Relaxed point defects in Ni3Si (Pm-3m)

Each is one defect in a periodic cell, named by the atoms that it adds and removes. Nearby atoms may have rearranged, and its site needn't be the most stable one. Unless it was free, the lattice is the bulk crystal's, which may come from another functional.

One interstitial N atom (NNi12Si4), relaxed in r2SCAN with the lattice free:
17
Lattice="-3.4782 -3.4781 -3.666 -3.4781 -3.4782 3.6659 -3.4782 3.4781 3.666" pbc="T T T"
Si -6.954 -3.48 0.045
Ni -5.099 -1.856 0.025
Si -3.476 -0.002 0.045
N -6.954 -0.002 1.25
Ni -6.954 -5.183 1.809
Ni -6.954 -1.777 1.809
Ni -5.179 -0.002 1.81
Ni -1.772 -0.002 1.809
Ni -8.603 -3.48 1.932
Ni -5.304 -3.48 1.932
Ni -3.475 -1.651 1.932
Ni -3.475 1.647 1.932
Ni -8.578 -1.626 3.691
Ni -5.33 -1.626 3.691
Ni -5.33 1.622 3.691
Si -6.954 -0.002 4.053
Si -6.954 -0.002 6.864
